Relaxed crystal structures

ZnNbN (P4mm), relaxed in r2SCAN:
{"group": "P4mm", "cell": {"a": 2.895, "c": 4.697}, "sites": [["Zn", "1a", 0, 0, 0], ["Nb", "1b", 0.5, 0.5, 0.4272], ["N", "1a", 0, 0, 0.5666]]}

ZnNbN (P3m1), relaxed in r2SCAN:
{"group": "P3m1", "cell": {"a": 2.988, "c": 10.137}, "sites": [["Nb", "1a", 0, 0, 0], ["N", "1b", "1/3", "2/3", 0.1381], ["Nb", "1a", 0, 0, 0.2814], ["N", "1b", "1/3", "2/3", 0.3974], ["Zn", "1b", "1/3", "2/3", 0.5847], ["Zn", "1c", "2/3", "1/3", 0.7776]]}

ZnNbN (P3m1), relaxed in r2SCAN:
{"group": "P3m1", "cell": {"a": 2.993, "c": 19.737}, "sites": [["Nb", "1c", "2/3", "1/3", 0], ["N", "1b", "1/3", "2/3", 0.067], ["Nb", "1a", 0, 0, 0.1374], ["N", "1b", "1/3", "2/3", 0.1978], ["Zn", "1b", "1/3", "2/3", 0.2937], ["N", "1c", "2/3", "1/3", 0.3528], ["Nb", "1a", 0, 0, 0.4212], ["N", "1c", "2/3", "1/3", 0.4905], ["Nb", "1b", "1/3", "2/3", 0.5597], ["Zn", "1c", "2/3", "1/3", 0.673], ["Zn", "1a", 0, 0, 0.7798], ["Zn", "1b", "1/3", "2/3", 0.8864]]}

ZnNbN (Pmm2), relaxed in r2SCAN:
{"group": "Pmm2", "cell": {"a": 2.911, "b": 2.856, "c": 13.402}, "sites": [["Nb", "1a", 0, 0, 0], ["N", "1d", 0.5, 0.5, 0.0666], ["Nb", "1c", 0.5, 0, 0.1921], ["N", "1b", 0, 0.5, 0.2571], ["Nb", "1a", 0, 0, 0.3842], ["N", "1d", 0.5, 0.5, 0.4366], ["Zn", "1d", 0.5, 0.5, 0.5876], ["Zn", "1a", 0, 0, 0.7093], ["Zn", "1d", 0.5, 0.5, 0.8439]]}

ZnNbN (Amm2), relaxed in r2SCAN:
{"group": "Amm2", "cell": {"a": 2.891, "b": 2.853, "c": 26.915}, "sites": [["Nb", "2a", 0, 0, 0], ["N", "2b", 0.5, 0, 0.5331], ["Nb", "2b", 0.5, 0, 0.0959], ["N", "2a", 0, 0, 0.6284], ["Nb", "2a", 0, 0, 0.1923], ["N", "2b", 0.5, 0, 0.7198], ["Zn", "2b", 0.5, 0, 0.2897], ["Zn", "2a", 0, 0, 0.8546], ["Zn", "2b", 0.5, 0, 0.4218]]}

ZnNbN (Pmm2), relaxed in r2SCAN:
{"group": "Pmm2", "cell": {"a": 2.941, "b": 2.866, "c": 108.309}, "sites": [["Nb", "1a", 0, 0, 0], ["Nb", "1c", 0.5, 0, 0.0237], ["Nb", "1a", 0, 0, 0.0474], ["Nb", "1c", 0.5, 0, 0.0711], ["Nb", "1a", 0, 0, 0.0948], ["Nb", "1c", 0.5, 0, 0.1184], ["Nb", "1a", 0, 0, 0.1421], ["Nb", "1c", 0.5, 0, 0.1658], ["Nb", "1a", 0, 0, 0.1894], ["Nb", "1c", 0.5, 0, 0.2131], ["Nb", "1a", 0, 0, 0.2368], ["Nb", "1c", 0.5, 0, 0.2604], ["Nb", "1a", 0, 0, 0.2841], ["Nb", "1c", 0.5, 0, 0.3078], ["Nb", "1a", 0, 0, 0.3315], ["Nb", "1c", 0.5, 0, 0.3551], ["Nb", "1a", 0, 0, 0.3788], ["Nb", "1c", 0.5, 0, 0.4025], ["Nb", "1a", 0, 0, 0.4261], ["Nb", "1c", 0.5, 0, 0.4498], ["Nb", "1a", 0, 0, 0.4735], ["Nb", "1c", 0.5, 0, 0.4971], ["Nb", "1a", 0, 0, 0.5208], ["Nb", "1c", 0.5, 0, 0.5444], ["Nb", "1a", 0, 0, 0.568], ["N", "1d", 0.5, 0.5, 0.0082], ["N", "1b", 0, 0.5, 0.0316], ["N", "1d", 0.5, 0.5, 0.0553], ["N", "1b", 0, 0.5, 0.079], ["N", "1d", 0.5, 0.5, 0.1027], ["N", "1b", 0, 0.5, 0.1263], ["N", "1d", 0.5, 0.5, 0.15], ["N", "1b", 0, 0.5, 0.1737], ["N", "1d", 0.5, 0.5, 0.1973], ["N", "1b", 0, 0.5, 0.221], ["N", "1d", 0.5, 0.5, 0.2447], ["N", "1b", 0, 0.5, 0.2683], ["N", "1d", 0.5, 0.5, 0.292], ["N", "1b", 0, 0.5, 0.3157], ["N", "1d", 0.5, 0.5, 0.3394], ["N", "1b", 0, 0.5, 0.363], ["N", "1d", 0.5, 0.5, 0.3867], ["N", "1b", 0, 0.5, 0.4104], ["N", "1d", 0.5, 0.5, 0.434], ["N", "1b", 0, 0.5, 0.4577], ["N", "1d", 0.5, 0.5, 0.4814], ["N", "1b", 0, 0.5, 0.505], ["N", "1d", 0.5, 0.5, 0.5287], ["N", "1b", 0, 0.5, 0.5524], ["N", "1d", 0.5, 0.5, 0.5745], ["Zn", "1d", 0.5, 0.5, 0.593], ["Zn", "1a", 0, 0, 0.6079], ["Zn", "1d", 0.5, 0.5, 0.6242], ["Zn", "1a", 0, 0, 0.6406], ["Zn", "1d", 0.5, 0.5, 0.6569], ["Zn", "1a", 0, 0, 0.6731], ["Zn", "1d", 0.5, 0.5, 0.6894], ["Zn", "1a", 0, 0, 0.7057], ["Zn", "1d", 0.5, 0.5, 0.7218], ["Zn", "1a", 0, 0, 0.7381], ["Zn", "1d", 0.5, 0.5, 0.7544], ["Zn", "1a", 0, 0, 0.7706], ["Zn", "1d", 0.5, 0.5, 0.7869], ["Zn", "1a", 0, 0, 0.8031], ["Zn", "1d", 0.5, 0.5, 0.8193], ["Zn", "1a", 0, 0, 0.8356], ["Zn", "1d", 0.5, 0.5, 0.8518], ["Zn", "1a", 0, 0, 0.8682], ["Zn", "1d", 0.5, 0.5, 0.8844], ["Zn", "1a", 0, 0, 0.9008], ["Zn", "1d", 0.5, 0.5, 0.9171], ["Zn", "1a", 0, 0, 0.9332], ["Zn", "1d", 0.5, 0.5, 0.949], ["Zn", "1a", 0, 0, 0.965], ["Zn", "1d", 0.5, 0.5, 0.9811]]}

ZnNbN (Pm), relaxed in r2SCAN:
{"group": "Pm", "cell": {"a": 2.942, "b": 2.864, "c": 108.807, "beta": 90.55}, "sites": [["Nb", "1a", 0, 0, 0], ["Nb", "1a", 0.5081, 0, 0.0236], ["Nb", "1a", 0.0165, 0, 0.0472], ["Nb", "1a", 0.5248, 0, 0.0708], ["Nb", "1a", 0.0332, 0, 0.0943], ["Nb", "1a", 0.5415, 0, 0.1179], ["Nb", "1a", 0.0498, 0, 0.1415], ["Nb", "1a", 0.5582, 0, 0.165], ["Nb", "1a", 0.0665, 0, 0.1886], ["Nb", "1a", 0.5748, 0, 0.2121], ["Nb", "1a", 0.0832, 0, 0.2357], ["Nb", "1a", 0.5915, 0, 0.2593], ["Nb", "1a", 0.0998, 0, 0.2828], ["Nb", "1a", 0.6082, 0, 0.3064], ["Nb", "1a", 0.1165, 0, 0.33], ["Nb", "1a", 0.6248, 0, 0.3535], ["Nb", "1a", 0.1332, 0, 0.3771], ["Nb", "1a", 0.6415, 0, 0.4006], ["Nb", "1a", 0.1499, 0, 0.4242], ["Nb", "1a", 0.6582, 0, 0.4478], ["Nb", "1a", 0.1665, 0, 0.4713], ["Nb", "1a", 0.6749, 0, 0.4949], ["Nb", "1a", 0.1832, 0, 0.5184], ["Nb", "1a", 0.6914, 0, 0.5419], ["Nb", "1a", 0.2008, 0, 0.5654], ["N", "1b", 0.5032, 0.5, 0.0081], ["N", "1b", 0.0109, 0.5, 0.0315], ["N", "1b", 0.5192, 0.5, 0.0551], ["N", "1b", 0.0276, 0.5, 0.0786], ["N", "1b", 0.5359, 0.5, 0.1022], ["N", "1b", 0.0443, 0.5, 0.1258], ["N", "1b", 0.5526, 0.5, 0.1493], ["N", "1b", 0.061, 0.5, 0.1729], ["N", "1b", 0.5693, 0.5, 0.1964], ["N", "1b", 0.0776, 0.5, 0.22], ["N", "1b", 0.586, 0.5, 0.2436], ["N", "1b", 0.0943, 0.5, 0.2671], ["N", "1b", 0.6026, 0.5, 0.2907], ["N", "1b", 0.1109, 0.5, 0.3143], ["N", "1b", 0.6193, 0.5, 0.3378], ["N", "1b", 0.1276, 0.5, 0.3614], ["N", "1b", 0.636, 0.5, 0.385], ["N", "1b", 0.1443, 0.5, 0.4085], ["N", "1b", 0.6526, 0.5, 0.4321], ["N", "1b", 0.161, 0.5, 0.4556], ["N", "1b", 0.6693, 0.5, 0.4792], ["N", "1b", 0.1777, 0.5, 0.5028], ["N", "1b", 0.6859, 0.5, 0.5263], ["N", "1b", 0.1945, 0.5, 0.5499], ["N", "1b", 0.702, 0.5, 0.5719], ["Zn", "1b", 0.7022, 0.5, 0.5903], ["Zn", "1a", 0.2274, 0, 0.6052], ["Zn", "1b", 0.8215, 0.5, 0.6219], ["Zn", "1a", 0.4338, 0, 0.6388], ["Zn", "1b", 1.0138, 0.5, 0.6552], ["Zn", "1a", 0.5827, 0, 0.6715], ["Zn", "1b", 0.1506, 0.5, 0.6878], ["Zn", "1a", 0.7223, 0, 0.704], ["Zn", "1b", 0.2991, 0.5, 0.7203], ["Zn", "1a", 0.8915, 0, 0.7369], ["Zn", "1b", 0.4671, 0.5, 0.7531], ["Zn", "1a", 1.044, 0, 0.7695], ["Zn", "1b", 0.6225, 0.5, 0.7859], ["Zn", "1a", 0.194, 0, 0.8021], ["Zn", "1b", 0.7703, 0.5, 0.8184], ["Zn", "1a", 0.3555, 0, 0.8349], ["Zn", "1b", 0.9341, 0.5, 0.8512], ["Zn", "1a", 0.5229, 0, 0.8678], ["Zn", "1b", 0.0986, 0.5, 0.8841], ["Zn", "1a", 0.6749, 0, 0.9004], ["Zn", "1b", 0.2678, 0.5, 0.9169], ["Zn", "1a", 0.856, 0, 0.9333], ["Zn", "1b", 0.4163, 0.5, 0.9492], ["Zn", "1a", 0.9602, 0, 0.9652], ["Zn", "1b", 0.4881, 0.5, 0.9811]]}

ZnNbN (Pnma), relaxed in r2SCAN:
{"group": "Pnma", "cell": {"a": 5.678, "b": 2.953, "c": 9.545}, "sites": [["Nb", "4c", -0.0089, 0.25, 0.6984], ["Zn", "4c", 0.1791, 0.25, 0.0154], ["N", "4c", 0.7408, 0.25, 0.2748]]}

ZnNbN (P3m1), no spin, relaxed in r2SCAN:
{"group": "P3m1", "cell": {"a": 2.957, "c": 25.012}, "sites": [["Nb", "1a", 0, 0, 0], ["Nb", "1a", 0, 0, 0.1145], ["Nb", "1a", 0, 0, 0.2296], ["Nb", "1a", 0, 0, 0.3447], ["Nb", "1a", 0, 0, 0.4602], ["N", "1b", "1/3", "2/3", 0.0577], ["N", "1b", "1/3", "2/3", 0.1719], ["N", "1b", "1/3", "2/3", 0.2867], ["N", "1b", "1/3", "2/3", 0.4], ["N", "1b", "1/3", "2/3", 0.5071], ["Zn", "1b", "1/3", "2/3", 0.583], ["Zn", "1c", "2/3", "1/3", 0.6613], ["Zn", "1a", 0, 0, 0.743], ["Zn", "1b", "1/3", "2/3", 0.8263], ["Zn", "1c", "2/3", "1/3", 0.9093]]}

ZnNbN (Cm), relaxed in r2SCAN:
{"group": "Cm", "cell": {"a": 69.806, "b": 2.942, "c": 2.868, "beta": 91.48}, "sites": [["Zn", "2a", 0, 0, 0], ["Zn", "2a", 0.0305, 0, 0.5538], ["Zn", "2a", 0.0799, 0, 0.6638], ["Zn", "2a", 0.1283, 0, 0.7449], ["Zn", "2a", 0.4776, 0, 0.4778], ["Zn", "2a", 0.555, 0, 0.1036], ["Zn", "2a", 0.6041, 0, 0.2103], ["Zn", "2a", 0.6527, 0, 0.2719], ["Nb", "2a", 0.182, 0, 0.7913], ["Nb", "2a", 0.2556, 0, 0.8374], ["Nb", "2a", 0.329, 0, 0.8833], ["Nb", "2a", 0.4023, 0, 0.9292], ["Nb", "2a", 0.7188, 0, 0.8143], ["Nb", "2a", 0.7923, 0, 0.8603], ["Nb", "2a", 0.8656, 0, 0.9062], ["Nb", "2a", 0.939, 0, 0.9524], ["N", "2a", 0.2311, 0, 0.3221], ["N", "2a", 0.3045, 0, 0.368], ["N", "2a", 0.3779, 0, 0.4138], ["N", "2a", 0.4489, 0, 0.4579], ["N", "2a", 0.6946, 0, 0.2994], ["N", "2a", 0.7678, 0, 0.3451], ["N", "2a", 0.8412, 0, 0.3909], ["N", "2a", 0.9146, 0, 0.4369]]}
